Relaxed surfaces of Zr2CuSi3Ge (Cmcm)

Miller indices refer to the conventional cell with roughly a = 3.7 Å, b = 33.6 Å, c = 3.7 Å. A slab's termination, or an adsorbate's site, needn't be the most stable one. Unless it was free, the lattice is the bulk crystal's, which may come from another functional.

A (170) slab (8 Cu, 8 Ge, 24 Si and 16 Zr atoms), relaxed in r2SCAN:
56
Lattice="3.693 0 0 0 21.11 0 0 0 25.4181" pbc="T T F"
Cu 0.923 3.763 7.589
Si 0.923 15.286 7.718
Si 0.923 19.019 7.651
Zr 0.923 0.57 7.817
Ge 0.923 6.104 7.877
Si 0.923 9.834 7.88
Zr 0.923 12.474 8.101
Ge 2.77 2.453 8.201
Si 2.77 14.301 8.776
Zr 2.77 17.183 8.822
Cu 2.77 4.886 8.871
Zr 2.77 7.979 8.997
Si 2.77 19.98 8.981
Si 2.77 10.752 9.246
Zr 0.923 2.871 10.421
Cu 0.923 6.02 10.364
Si 0.923 0.071 10.477
Si 0.923 17.749 10.728
Si 0.923 11.922 10.778
Zr 0.923 14.746 10.794
Ge 0.923 8.42 11
Ge 2.77 4.74 11.341
Si 2.77 16.537 11.679
Si 2.77 1.236 11.825
Zr 2.77 19.495 11.798
Cu 2.77 7.135 11.954
Zr 2.77 10.232 12.071
Si 2.77 13.049 12.177
Si 0.923 2.39 13.241
Zr 0.923 5.207 13.347
Cu 0.923 8.304 13.464
Si 0.923 14.203 13.593
Zr 0.923 17.054 13.62
Si 0.923 20.012 13.739
Ge 0.923 10.699 14.077
Ge 2.77 7.019 14.419
Zr 2.77 0.693 14.624
Si 2.77 3.517 14.641
Si 2.77 18.8 14.69
Si 2.77 15.368 14.941
Zr 2.77 12.568 14.997
Cu 2.77 9.419 15.054
Si 0.923 4.687 16.172
Zr 0.923 7.46 16.421
Si 0.923 16.569 16.437
Cu 0.923 10.553 16.547
Si 0.923 1.138 16.642
Zr 0.923 19.366 16.596
Ge 0.923 12.986 17.217
Zr 2.77 2.965 17.317
Si 2.77 5.605 17.538
Ge 2.77 9.335 17.542
Zr 2.77 14.869 17.601
Si 2.77 0.153 17.7
Cu 2.77 11.676 17.829
Si 2.77 17.53 17.767

A (061) slab (8 Cu, 8 Ge, 24 Si and 16 Zr atoms), relaxed in r2SCAN:
56
Lattice="3.7118 0 0 1.8559 19.99 0 0 0 26.7894" pbc="T T F"
Si 3.711 9.21 7.626
Si 3.711 13.029 7.721
Cu 3.712 3.36 8.023
Zr 3.711 6.563 7.988
Ge 3.711 1.036 8.468
Ge 1.856 4.713 8.517
Zr 1.855 11.153 8.715
Si 1.855 17.308 8.775
Si 1.856 8.34 9.009
Zr 1.855 14.622 9.034
Cu 1.856 2.319 9.363
Zr 3.711 19.219 9.708
Si 3.711 12.904 10.047
Si 3.711 16.454 10.154
Si 3.712 7.215 10.614
Si 3.712 10.608 10.636
Zr 3.712 4.418 10.754
Cu 3.712 1.282 10.936
Ge 1.856 18.922 11.739
Ge 1.856 2.622 11.82
Zr 1.856 8.983 11.804
Si 1.855 15.43 11.757
Si 1.856 6.139 12.025
Zr 1.856 12.62 12.018
Cu 1.856 0.28 12.599
Zr 3.712 17.199 12.935
Si 3.712 10.901 13.034
Si 3.712 14.417 13.251
Si 3.711 5.096 13.538
Si 3.712 8.611 13.756
Zr 3.712 2.314 13.854
Cu 1.856 19.232 14.191
Zr 1.856 6.893 14.772
Si 1.855 13.374 14.764
Si 1.857 4.082 15.032
Zr 1.856 10.53 14.985
Ge 1.856 16.89 14.97
Ge 1.856 0.59 15.05
Cu 3.712 18.23 15.854
Zr 3.712 15.094 16.035
Si 3.712 8.905 16.154
Si 3.712 12.297 16.175
Si 3.712 3.058 16.636
Si 3.712 6.608 16.743
Zr 3.713 0.293 17.081
Cu 1.856 17.194 17.426
Zr 1.857 4.89 17.756
Si 1.856 11.172 17.781
Si 1.857 2.204 18.014
Zr 1.856 8.359 18.075
Ge 1.856 14.799 18.272
Ge 3.712 18.477 18.321
Zr 3.712 12.949 18.802
Cu 3.712 16.153 18.766
Si 3.713 6.483 19.068
Si 3.712 10.303 19.163

A (010) slab (2 Cu, 2 Ge, 6 Si and 4 Zr atoms), relaxed in r2SCAN:
14
Lattice="3.693 0 0 0 3.7118 0 0 0 30.0906" pbc="T T F"
Si 0.923 0 7.859
Zr 2.77 1.856 8.292
Si 2.77 0 10.445
Si 0.923 1.856 10.449
Zr 0.923 0 12.559
Ge 2.77 1.856 13.444
Cu 2.77 0 15.042
Cu 0.923 1.856 15.048
Ge 0.923 0 16.646
Zr 2.77 1.856 17.532
Si 2.77 0 19.641
Si 0.923 1.856 19.646
Zr 0.923 0 21.799
Si 2.77 1.856 22.231

A (191) slab (10 Cu, 10 Ge, 30 Si and 20 Zr atoms), relaxed in r2SCAN:
70
Lattice="5.236 0 0 -1.3689 20.3874 0 0 0 25.8568" pbc="T T F"
Si 3.29 14.119 7.783
Zr 0.672 13.769 8.153
Ge 4.634 3.504 8.332
Si -0.61 16.179 8.306
Si 1.949 16.179 8.305
Zr 0.667 18.764 8.438
Ge 3.283 19.655 8.494
Cu 0.705 1.305 8.633
Cu 3.345 1.3 8.628
Zr 2.018 3.904 9.088
Si 0.699 6.316 9.304
Si 3.288 6.338 9.311
Si 0.741 11.383 9.338
Zr 1.935 8.842 9.494
Si 4.516 9.59 9.593
Zr 3.304 12.229 10.029
Si -0.633 14.734 10.357
Si 1.98 14.729 10.359
Zr 3.287 17.286 10.449
Ge 2.03 1.727 10.627
Cu -0.674 20.033 10.688
Cu 2.005 20.037 10.688
Ge 0.671 17.967 10.957
Zr 4.645 2.428 11.173
Si 0.725 4.895 11.369
Si 3.308 4.9 11.375
Zr 4.639 7.431 11.511
Si 3.296 9.995 11.69
Si 2.018 7.983 11.973
Zr 0.665 10.678 12.111
Si -0.617 13.183 12.387
Si 1.98 13.188 12.385
Zr 0.677 15.73 12.665
Ge 4.653 0.164 12.755
Cu -0.655 18.481 12.927
Cu 1.997 18.476 12.929
Ge 3.294 16.406 13.102
Zr 2.034 0.84 13.192
Si 0.731 3.382 13.471
Si 3.329 3.386 13.47
Zr 2.046 5.892 13.746
Si 0.694 8.587 13.883
Si 4.651 6.575 14.167
Zr 3.308 9.139 14.346
Si -0.597 11.669 14.482
Si 1.987 11.675 14.488
Zr 3.303 14.142 14.684
Ge 0.672 18.99 14.9
Ge 0.681 14.843 15.23
Cu -0.663 16.92 15.169
Cu 2.016 16.924 15.169
Zr 3.291 19.671 15.408
Si 0.731 1.841 15.498
Si 3.344 1.836 15.499
Zr 4.643 4.341 15.828
Si 3.431 6.98 16.264
Zr 0.776 7.728 16.363
Si 1.97 5.186 16.519
Si -0.577 10.232 16.546
Si 2.013 10.254 16.552
Zr 0.693 12.666 16.769
Cu -0.634 15.27 17.229
Cu 2.006 15.264 17.224
Ge 3.295 17.302 17.363
Zr 0.675 18.194 17.419
Ge 3.313 13.066 17.525
Si 0.762 0.391 17.552
Si 3.321 0.391 17.551
Zr 2.039 2.801 17.704
Si 4.657 2.451 18.074

A (171) slab (10 Cu, 10 Ge, 30 Si and 20 Zr atoms), relaxed in r2SCAN:
70
Lattice="5.236 0 0 1.2624 18.9951 0 0 0 24.9241" pbc="T T F"
Ge 2.04 3.584 7.277
Si 3.331 11.768 7.524
Cu 0.739 1.448 7.824
Cu 3.342 1.451 7.828
Zr 4.577 9.127 7.84
Si 0.652 6.565 7.923
Si 3.368 6.551 7.899
Si 1.948 9.914 7.871
Zr 4.657 4.1 7.963
Si 4.676 14.901 8.05
Zr 5.922 17.495 7.975
Ge 3.304 18.415 7.98
Zr 5.924 12.452 8.149
Si 1.94 14.89 8.086
Ge 4.664 2.105 9.767
Si 0.701 10.448 9.925
Zr 2.01 7.889 9.967
Cu 0.762 0.056 10.091
Cu 3.332 0.054 10.087
Si 0.718 5.329 10.112
Si 3.354 5.336 10.104
Zr 3.311 16.263 10.065
Zr 2.043 2.866 10.209
Zr 3.296 11.201 10.326
Si 1.99 13.714 10.281
Si 4.633 13.73 10.263
Si 4.625 8.517 10.394
Ge 5.928 17.001 10.56
Ge 2.051 0.799 12.075
Zr 4.667 6.596 12.321
Si 3.321 9.265 12.278
Si 0.738 4.065 12.381
Si 3.362 4.066 12.387
Zr 4.667 1.545 12.454
Si 2.007 12.455 12.537
Si 4.632 12.456 12.543
Zr 5.938 14.977 12.47
Cu 2.021 17.757 12.457
Cu 4.611 17.76 12.467
Si 2.049 7.256 12.646
Zr 0.702 9.926 12.603
Ge 3.318 15.722 12.849
Ge 5.94 18.515 14.364
Si 0.744 8.005 14.53
Si 3.379 2.807 14.643
Zr 2.073 5.321 14.598
Si 0.736 2.791 14.661
Zr 3.327 13.656 14.715
Si 2.015 11.185 14.82
Si 4.651 11.193 14.812
Cu 2.038 16.468 14.837
Cu 4.607 16.466 14.833
Zr 2.058 0.259 14.859
Si 4.668 6.073 14.999
Zr 3.359 8.633 14.957
Ge 5.941 14.416 15.157
Si 3.429 1.631 16.838
Zr 4.681 4.069 16.775
Si 0.693 1.62 16.875
Ge 3.328 17.101 16.944
Zr 5.945 18.021 16.949
Si 2.001 9.971 17.025
Si 4.717 9.956 17.001
Zr 5.948 12.421 16.961
Si 3.421 6.607 17.053
Zr 0.793 7.394 17.084
Cu 2.027 15.07 17.096
Cu 4.63 15.074 17.1
Si 2.038 4.753 17.4
Ge 3.329 12.937 17.647

A (1 13 1) slab (12 Cu, 12 Ge, 36 Si and 24 Zr atoms), relaxed in r2SCAN:
84
Lattice="5.236 0 0 -1.3956 23.7997 0 0 0 26.0696" pbc="T T F"
Zr 4.582 7.26 7.664
Si 0.631 17.362 8.011
Ge 4.625 0.513 8.139
Si 0.679 9.49 8.224
Si 3.21 9.467 8.214
Ge 4.613 4.673 8.319
Cu 0.616 2.602 8.444
Cu 3.382 2.597 8.443
Zr 3.25 16.913 8.434
Zr 4.504 11.893 8.858
Si -0.698 19.232 9.031
Si 1.955 19.235 9.027
Si 1.842 12.604 9.089
Si 3.315 14.395 9.213
Zr 1.991 5.235 9.312
Zr 3.243 21.808 9.499
Ge 0.623 22.526 9.893
Si 0.674 7.667 9.954
Si 3.274 7.671 9.956
Zr 0.639 15.106 10.045
Cu 0.662 0.717 10.217
Cu 3.36 0.722 10.222
Ge 2.004 2.766 10.409
Zr 1.963 10.145 10.6
Si -0.689 17.482 10.802
Si 1.948 17.49 10.8
Zr 4.621 3.39 11.071
Si 4.58 10.593 11.128
Si 0.629 12.62 11.226
Zr 0.628 19.998 11.327
Si 0.708 5.778 11.745
Si 3.286 5.777 11.752
Zr 3.242 13.192 11.813
Ge 3.245 20.587 11.954
Cu 1.921 22.646 12.039
Cu -0.676 22.65 12.039
Ge 4.631 0.92 12.352
Zr 4.608 8.2 12.424
Si -0.675 15.601 12.541
Si 1.948 15.601 12.542
Zr 2.012 1.476 12.834
Si 1.991 8.746 12.941
Si 3.271 10.776 13.128
Zr 3.25 18.046 13.235
Si 0.702 3.921 13.529
Si 3.314 3.92 13.527
Zr 0.655 11.322 13.646
Ge 0.632 18.601 13.718
Cu -0.692 20.671 14.03
Cu 1.946 20.676 14.031
Ge 0.622 22.734 14.116
Zr 2.02 6.329 14.256
Si -0.681 13.744 14.324
Si 1.977 13.745 14.318
Zr 3.239 23.323 14.743
Si 4.633 6.902 14.844
Si 0.682 8.929 14.941
Zr 0.641 16.132 14.999
Si 0.716 2.04 15.268
Si 3.315 2.032 15.269
Zr 3.3 9.377 15.469
Ge 3.259 16.756 15.66
Cu 1.902 18.8 15.847
Cu -0.636 18.804 15.853
Zr 4.624 4.415 16.025
Si -0.647 11.854 16.116
Si 1.988 11.85 16.114
Ge 3.244 20.795 16.177
Zr 0.625 21.513 16.57
Zr 3.271 14.286 16.757
Si 1.948 5.126 16.857
Si 0.724 0.289 17.038
Si 3.307 0.286 17.043
Si 3.421 6.917 16.98
Zr 0.759 7.628 17.211
Zr 2.013 2.608 17.636
Cu -0.589 16.92 17.626
Cu 1.881 16.925 17.626
Si 4.584 10.032 17.846
Ge 0.649 14.849 17.75
Si 2.053 10.054 17.855
Ge 0.637 19.009 17.93
Si 4.631 2.16 18.059
Zr 0.68 12.261 18.405

A (1 11 1) slab (12 Cu, 12 Ge, 36 Si and 24 Zr atoms), relaxed in r2SCAN:
84
Lattice="5.236 0 0 1.2358 22.0041 0 0 0 26.8741" pbc="T T F"
Ge 1.981 7.963 7.484
Cu 2.617 5.419 7.823
Si 5.875 18.002 7.842
Zr 4.605 7.719 8.295
Zr 3.258 17.596 8.264
Si 0.63 10.125 8.671
Si 3.245 10.084 8.65
Si 1.967 19.959 8.657
Si 4.547 19.961 8.655
Zr 2.021 0.487 8.976
Ge 4.639 1.323 9.112
Ge 4.68 5.231 9.149
Zr 4.505 12.592 9.072
Si 1.841 13.353 9.224
Si 3.331 15.133 9.213
Cu 0.792 3.291 9.257
Cu 3.277 3.31 9.273
Zr 5.883 15.925 9.993
Zr 1.937 6.124 10.185
Si 0.64 8.525 10.6
Si 3.29 8.511 10.605
Si 1.961 18.366 10.565
Si 4.55 18.363 10.564
Zr 5.873 20.895 10.872
Zr 1.958 11.03 10.953
Cu 0.673 1.617 11.315
Cu 3.354 1.623 11.307
Ge 2.005 3.683 11.376
Si 5.87 13.542 11.35
Ge 3.254 21.535 11.446
Si 4.572 11.533 11.466
Zr 3.247 14.179 11.901
Zr 4.614 4.359 11.992
Si 4.57 16.641 12.448
Si 0.676 6.806 12.544
Si 3.292 6.806 12.542
Si 1.954 16.643 12.451
Zr 4.6 9.285 13.003
Zr 3.255 19.144 12.962
Ge 4.626 1.958 13.415
Si 1.992 9.843 13.422
Cu 1.914 21.874 13.435
Cu 4.584 21.868 13.439
Si 3.27 11.894 13.452
Ge 5.873 19.78 13.46
Zr 2.007 2.594 13.912
Zr 5.898 12.453 13.871
Si 1.971 14.932 14.332
Si 4.586 14.932 14.33
Si 0.692 5.096 14.426
Si 3.309 5.095 14.423
Zr 5.884 17.378 14.883
Zr 2.016 7.559 14.974
Ge 2.008 0.203 15.429
Si 0.69 10.204 15.408
Si 4.628 8.195 15.524
Ge 3.258 18.055 15.499
Cu 1.908 20.115 15.567
Cu 4.59 20.12 15.56
Zr 3.305 10.708 15.921
Zr 4.625 0.842 16.002
Si 0.713 3.374 16.31
Si 3.302 3.372 16.309
Si 1.973 13.226 16.27
Si 4.623 13.212 16.274
Zr 3.326 15.614 16.689
Zr 4.615 5.813 16.881
Cu 1.985 18.427 17.601
Cu 4.47 18.446 17.617
Si 1.932 6.605 17.661
Si 3.421 8.384 17.65
Ge 5.819 16.507 17.725
Zr 0.758 9.145 17.802
Ge 5.859 20.415 17.762
Zr 3.242 21.251 17.898
Si 0.715 1.777 18.219
Si 3.296 1.779 18.218
Si 4.633 11.613 18.203
Si 2.017 11.654 18.224
Zr 2.005 4.142 18.61
Zr 5.894 14.018 18.579
Si 4.624 3.735 19.032
Cu 2.646 16.319 19.052
Ge 3.281 13.775 19.39

A (151) slab (10 Cu, 10 Ge, 30 Si and 20 Zr atoms), relaxed in r2SCAN with the first 27 atoms held:
70
Lattice="5.236 0 0 -1.3423 17.8799 0 0 0 27.038" pbc="T T F"
Cu 3.322 4.146 11.479
Cu 0.704 4.151 11.481
Zr 2.02 1.344 11.784
Ge 4.638 2.182 12.113
Si -0.625 16.774 12.227
Si 1.993 16.781 12.229
Si 3.309 13.569 12.373
Zr -0.611 10.928 12.74
Zr 0.691 14.29 12.656
Si 2.007 11.649 13.024
Si 0.704 8.444 13.17
Si 3.322 8.438 13.167
Ge 2.02 5.157 13.283
Zr 4.638 5.994 13.613
Cu 0.718 3.187 13.915
Cu 3.336 3.193 13.917
Zr 4.651 0.386 14.22
Ge 2.033 1.223 14.549
Si -0.611 15.822 14.665
Si 2.007 15.816 14.663
Si 0.704 12.611 14.809
Zr 3.322 13.332 15.092
Zr 2.02 9.97 15.177
Si -0.598 10.691 15.46
Si 0.718 7.479 15.604
Si 3.336 7.486 15.606
Ge 4.651 4.198 15.72
Si 3.332 15.376 7.372
Zr 0.665 16.117 7.936
Zr -0.669 12.837 8.025
Si 1.925 13.631 7.968
Ge 2.009 7.253 8.164
Si 0.638 10.297 8.4
Si 3.363 10.286 8.415
Zr 4.627 7.862 8.783
Cu 0.709 5.221 9.02
Cu 3.314 5.224 9.022
Ge 2.013 3.238 9.45
Zr 4.634 2.349 9.486
Si -0.636 17.728 9.787
Si 1.984 17.715 9.787
Si 0.682 14.443 9.944
Zr 3.281 15.212 10.226
Zr 2.002 11.898 10.254
Si -0.621 12.571 10.621
Si 0.693 9.381 10.739
Si 3.329 9.379 10.746
Ge 4.631 6.142 10.859
Zr 2.013 6.947 11.173
Zr 2.034 4.978 16.125
Cu 0.75 2.213 16.411
Cu 3.325 2.208 16.412
Zr 0.7 17.307 16.657
Ge 4.658 0.226 17.009
Si -0.583 14.87 17.021
Si 2.014 14.872 17.005
Zr -0.583 9.024 17.547
Si 3.39 11.605 17.526
Zr 0.76 12.342 17.501
Si 3.394 6.594 17.929
Si 0.662 6.584 17.951
Si 2.042 9.737 18.031
Zr 4.658 4.015 18.336
Ge 2.045 3.047 18.438
Cu 3.334 1.045 18.875
Cu 0.736 1.069 18.86
Zr 3.337 16.318 19.024
Si -0.692 13.878 19.231
Si 1.94 14.048 19.275
Ge 0.714 16.789 19.668

A (151) slab (10 Cu, 10 Ge, 30 Si and 20 Zr atoms), relaxed in r2SCAN:
70
Lattice="5.236 0 0 -1.3423 17.8799 0 0 0 27.0972" pbc="T T F"
Zr -0.629 10.873 7.687
Si 1.991 11.778 7.746
Ge 2.033 5.367 7.817
Si 0.657 8.407 8.102
Si 3.363 8.383 8.074
Zr 4.648 5.976 8.424
Cu 0.735 3.327 8.622
Cu 3.339 3.329 8.624
Ge 2.038 1.329 9.011
Zr 4.654 0.431 9.119
Si 0.632 12.791 9.343
Si -0.644 15.742 9.525
Si 2.032 15.776 9.528
Zr 2.021 9.999 9.945
Zr 3.271 13.327 9.872
Si -0.564 10.749 10.269
Si 0.709 7.476 10.411
Si 3.353 7.482 10.404
Ge 4.661 4.23 10.468
Zr 2.043 5.044 10.81
Cu 0.763 2.242 11.031
Cu 3.322 2.239 11.026
Zr 0.696 17.362 11.378
Ge 4.658 0.283 11.75
Si -0.627 14.88 11.874
Si 2.027 14.888 11.867
Si 3.316 11.635 11.992
Zr 0.714 12.403 12.242
Zr -0.596 9.018 12.421
Si 2.026 9.718 12.666
Si 0.736 6.515 12.815
Si 3.36 6.508 12.812
Ge 2.051 3.236 12.908
Zr 4.668 4.029 13.205
Cu 0.753 1.27 13.542
Cu 3.354 1.277 13.555
Zr 3.332 16.398 13.892
Ge 0.714 17.191 14.19
Si -0.595 13.919 14.285
Si 2.029 13.912 14.282
Si 0.739 10.709 14.431
Zr 3.361 11.409 14.676
Zr 2.05 8.024 14.855
Si -0.552 8.792 15.105
Si 0.737 5.539 15.23
Si 3.392 5.547 15.223
Ge 4.685 2.264 15.348
Zr 2.069 3.064 15.719
Cu 0.785 0.308 16.071
Cu 3.343 0.305 16.067
Zr 0.722 15.383 16.287
Ge 3.34 16.197 16.629
Si -0.589 12.945 16.693
Si 2.055 12.951 16.686
Si 3.329 9.678 16.828
Zr -0.507 7.1 17.225
Zr 0.743 10.428 17.152
Si 0.732 4.651 17.569
Si 3.408 4.685 17.572
Si 2.133 7.636 17.755
Zr 4.689 2.116 17.978
Ge 2.069 1.218 18.086
Cu -0.574 17.097 18.473
Cu 2.03 17.1 18.475
Zr 3.353 14.451 18.673
Si -0.599 12.044 19.023
Si 2.108 12.02 18.995
Ge 0.732 15.06 19.28
Si 0.774 8.649 19.351
Zr 3.393 9.554 19.41

A (1 11 1) slab (12 Cu, 12 Ge, 36 Si and 24 Zr atoms), relaxed in r2SCAN:
84
Lattice="5.236 0 0 1.2358 22.0041 0 0 0 26.8816" pbc="T T F"
Ge 4.621 0.38 6.919
Cu 5.818 20.085 7.57
Si 3.315 9.451 7.855
Zr 0.698 9.043 8.285
Zr 3.241 21.231 8.263
Si 0.74 1.622 8.641
Si 3.277 1.644 8.641
Si 1.986 11.398 8.678
Si 4.647 11.397 8.676
Zr 5.929 13.925 8.988
Ge 3.3 18.728 9.027
Zr 1.955 4.1 9.126
Ge 3.312 14.745 9.062
Si 4.527 4.83 9.271
Si 0.773 6.608 9.274
Cu 1.993 16.743 9.343
Cu 4.62 16.75 9.346
Zr 3.327 7.377 10.037
Zr 5.91 19.486 10.112
Si 4.59 21.948 10.544
Si 1.991 9.796 10.594
Si 4.642 9.801 10.593
Si 1.949 21.953 10.554
Zr 3.317 12.32 10.894
Zr 4.645 2.479 10.958
Cu 2.044 15.037 11.305
Cu 4.583 15.037 11.306
Si 3.326 4.995 11.411
Ge 5.928 17.11 11.361
Si 2.025 2.996 11.492
Ge 5.934 12.962 11.453
Zr 0.696 5.625 11.956
Zr 3.308 17.804 11.979
Si 2.018 8.084 12.487
Si 4.631 8.085 12.49
Si 1.972 20.243 12.486
Si 4.62 20.244 12.479
Zr 2.053 0.706 12.948
Zr 0.701 10.58 12.996
Si 4.679 1.282 13.411
Cu 2.035 13.303 13.441
Cu 4.597 13.307 13.441
Ge 3.313 15.402 13.408
Si 0.717 3.324 13.471
Ge 3.319 11.209 13.473
Zr 3.343 3.9 13.934
Zr 5.931 16.03 13.886
Si 2.012 6.366 14.403
Si 4.659 6.368 14.395
Si 2.001 18.526 14.392
Si 4.614 18.527 14.394
Zr 3.324 8.807 14.903
Zr 5.935 20.986 14.926
Si 3.371 1.611 15.39
Ge 5.934 13.649 15.429
Ge 0.703 9.501 15.52
Si 3.306 21.615 15.47
Cu 2.049 11.574 15.575
Cu 4.587 11.573 15.577
Zr 0.751 2.128 15.924
Zr 3.315 14.29 15.988
Si 2.042 4.663 16.337
Si 4.682 4.658 16.327
Si 1.989 16.809 16.288
Si 4.641 16.815 16.288
Zr 0.721 7.125 16.77
Zr 3.304 19.234 16.845
Cu 2.012 9.861 17.536
Cu 4.639 9.868 17.539
Si 5.859 20.002 17.608
Si 2.105 21.78 17.611
Zr 3.441 0.507 17.755
Ge 3.319 11.866 17.82
Ge 3.331 7.883 17.855
Zr 5.939 12.686 17.893
Si 2.119 2.962 18.241
Si 4.656 2.984 18.241
Si 1.985 15.213 18.206
Si 4.646 15.212 18.204
Zr 3.39 5.379 18.619
Zr 5.933 17.568 18.597
Si 3.316 17.16 19.026
Cu 0.813 6.526 19.312
Ge 0.775 4.226 19.962

A (150) slab (8 Cu, 8 Ge, 24 Si and 16 Zr atoms), relaxed in r2SCAN:
56
Lattice="3.693 0 0 0 19.0517 0 0 0 27.9033" pbc="T T F"
Ge 0.923 12.837 7.425
Si 0.923 16.838 7.805
Cu 2.77 11.727 8.266
Zr 0.923 0.397 8.434
Si 0.923 3.27 8.529
Zr 2.77 14.808 8.641
Si 0.923 6.989 9.064
Si 2.77 17.557 9.271
Si 2.77 2.114 9.4
Zr 0.923 9.626 9.522
Zr 2.77 4.982 9.931
Cu 0.923 12.734 9.889
Si 2.77 7.756 10.515
Ge 2.77 11.286 10.624
Ge 0.923 15.042 10.676
Si 0.923 18.517 10.985
Zr 0.923 2.262 11.467
Cu 2.77 13.604 11.483
Si 0.923 5.231 11.91
Zr 2.77 16.654 11.987
Si 0.923 8.678 12.175
Si 2.77 0.363 12.544
Si 2.77 3.88 12.659
Zr 0.923 11.415 12.686
Cu 0.923 14.513 13.096
Zr 2.77 6.785 13.231
Si 2.77 9.568 13.76
Ge 2.77 13.119 13.875
Ge 0.923 16.78 14.028
Si 0.923 1.279 14.144
Zr 0.923 4.062 14.673
Cu 2.77 15.386 14.807
Si 0.923 6.968 15.244
Zr 2.77 18.484 15.217
Si 0.923 10.485 15.359
Si 2.77 2.169 15.728
Zr 0.923 13.245 15.916
Si 2.77 5.617 15.993
Zr 2.77 8.586 16.437
Cu 0.923 16.295 16.421
Si 2.77 11.382 16.919
Ge 2.77 14.857 17.227
Ge 0.923 18.613 17.279
Si 0.923 3.092 17.388
Zr 0.923 5.866 17.973
Cu 2.77 17.165 18.014
Zr 2.77 1.222 18.382
Si 0.923 8.733 18.503
Si 0.923 12.342 18.633
Si 2.77 3.858 18.84
Zr 0.923 15.092 19.262
Si 2.77 7.578 19.374
Zr 2.77 10.451 19.47
Cu 0.923 18.172 19.638
Si 2.77 13.061 20.099
Ge 2.77 17.062 20.479

A (1 11 1) slab (12 Cu, 12 Ge, 36 Si and 24 Zr atoms), relaxed in r2SCAN:
84
Lattice="5.236 0 0 1.2358 22.0041 0 0 0 28.8342" pbc="T T F"
Si 3.298 12.948 7.677
Zr 5.918 12.568 8.144
Si 1.967 14.895 8.616
Si 4.618 14.888 8.619
Zr 5.912 17.464 8.981
Ge 3.291 18.359 9.142
Ge 2.039 0.554 9.423
Cu 1.975 20.355 9.481
Cu 4.589 20.361 9.487
Si 0.691 10.465 9.628
Zr 3.305 10.892 10.012
Zr 4.661 0.884 10.205
Si 1.976 13.299 10.517
Si 4.62 13.295 10.52
Si 3.335 3.256 10.639
Si 0.68 3.28 10.657
Zr 3.293 15.845 10.802
Zr 4.566 5.766 11.057
Si 1.924 6.502 11.216
Si 3.352 8.335 11.157
Ge 5.912 16.438 11.42
Cu 2.006 18.518 11.36
Cu 4.575 18.515 11.358
Ge 5.906 20.583 11.527
Zr 0.685 9.039 11.877
Zr 3.283 21.235 12.142
Si 1.993 11.528 12.404
Si 4.603 11.525 12.406
Si 0.71 1.659 12.574
Si 3.36 1.657 12.562
Zr 2.042 4.173 12.921
Zr 5.917 14.017 12.874
Si 4.655 4.658 13.438
Si 0.689 6.683 13.355
Ge 3.299 14.662 13.351
Cu 1.994 16.744 13.424
Cu 4.594 16.747 13.424
Ge 3.292 18.817 13.438
Zr 3.292 7.327 13.815
Zr 5.91 19.471 14.03
Si 1.999 9.798 14.3
Si 4.61 9.803 14.298
Si 4.6 21.947 14.536
Si 1.974 21.952 14.534
Zr 3.3 12.279 14.804
Zr 4.682 2.419 15.019
Si 3.318 5.088 15.396
Ge 5.917 12.933 15.396
Cu 1.98 15.006 15.41
Cu 4.615 15.003 15.41
Si 2.049 3.063 15.479
Ge 5.91 17.088 15.483
Zr 0.696 5.572 15.913
Zr 3.293 17.733 15.96
Si 2.027 8.087 16.26
Si 4.614 8.089 16.272
Si 1.981 20.221 16.43
Si 4.607 20.225 16.428
Zr 0.69 10.515 16.692
Zr 2.053 0.707 16.957
Ge 3.304 11.167 17.307
Ge 3.298 15.312 17.414
Cu 1.967 13.232 17.475
Cu 4.634 13.235 17.476
Si 0.814 3.243 17.619
Si 4.622 1.41 17.677
Zr 3.408 3.98 17.777
Zr 5.917 15.905 18.032
Si 2.058 6.466 18.178
Si 4.639 6.49 18.195
Si 1.998 18.451 18.317
Si 4.589 18.455 18.314
Zr 3.313 8.862 18.629
Zr 5.904 20.858 18.822
Si 3.283 21.285 19.206
Cu 4.621 11.389 19.347
Ge 0.699 9.192 19.411
Cu 1.998 11.395 19.353
Ge 5.919 13.391 19.692
Zr 3.298 14.286 19.853
Si 2.006 16.855 20.219
Si 4.591 16.862 20.215
Zr 3.292 19.182 20.69
Si 5.912 18.802 21.157
